Relaxed crystal structures

NaInCl3 (R3), relaxed in r2SCAN+rVV10:
{"group": "R3", "cell": {"a": 6.939, "c": 19.115}, "sites": [["Na", "3a", 0, 0, 0], ["Na", "3a", 0, 0, 0.4797], ["In", "3a", 0, 0, 0.1949], ["In", "3a", 0, 0, 0.6716], ["Cl", "9b", -0.0021, 0.3056, 0.742], ["Cl", "9b", 0.0511, 0.7423, 0.5874]]}

NaInCl3 (P-31m), relaxed in r2SCAN+rVV10:
{"group": "P-31m", "cell": {"a": 6.683, "c": 7.946}, "sites": [["Na", "2c", "1/3", "2/3", 0], ["In", "2e", 0, 0, 0.328], ["Cl", "6k", 0.333, 0, 0.2022]]}

Cs2InBr5 (I4mm), relaxed in r2SCAN+rVV10:
{"group": "I4mm", "cell": {"a": 7.929, "c": 10.203}, "sites": [["Cs", "4b", 0, 0.5, 0], ["In", "2a", 0, 0, 0.205], ["Br", "2a", 0, 0, 0.9567], ["Br", "8c", 0.231, 0.231, 0.2554]]}

BiIn3S6 (Pnma), relaxed in r2SCAN+rVV10:
{"group": "Pnma", "cell": {"a": 14.049, "b": 3.815, "c": 16.958}, "sites": [["Bi", "4c", 0.5007, 0.75, 0.1929], ["In", "4c", 0.0737, 0.25, 0.0633], ["In", "4c", 0.2445, 0.75, 0.2206], ["In", "4c", 0.3645, 0.75, 0.9802], ["S", "4c", 0.0448, 0.25, 0.9149], ["S", "4c", 0.2178, 0.75, 0.0691], ["S", "4c", 0.1066, 0.25, 0.2198], ["S", "4c", 0.1739, 0.75, 0.3864], ["S", "4c", 0.3512, 0.25, 0.26], ["S", "4c", 0.4602, 0.25, 0.0755]]}

BiScIn2S6 (P21/m), no spin, relaxed in r2SCAN+rVV10:
{"group": "P2_1/m", "cell": {"a": 10.808, "b": 3.878, "c": 12.242, "beta": 121.98}, "sites": [["Bi", "2e", 0.1358, 0.25, 0.444], ["In", "2e", 0.2978, 0.25, 0.8122], ["Sc", "2e", 0.4367, 0.25, 0.3426], ["In", "2e", 0.8924, 0.25, 0.0524], ["S", "2e", 0.0321, 0.25, 0.7664], ["S", "2e", 0.1685, 0.25, 0.111], ["S", "2e", 0.4463, 0.25, 0.7081], ["S", "2e", 0.6552, 0.25, 0.5784], ["S", "2e", 0.6467, 0.25, 0.0386], ["S", "2e", 0.858, 0.25, 0.395]]}
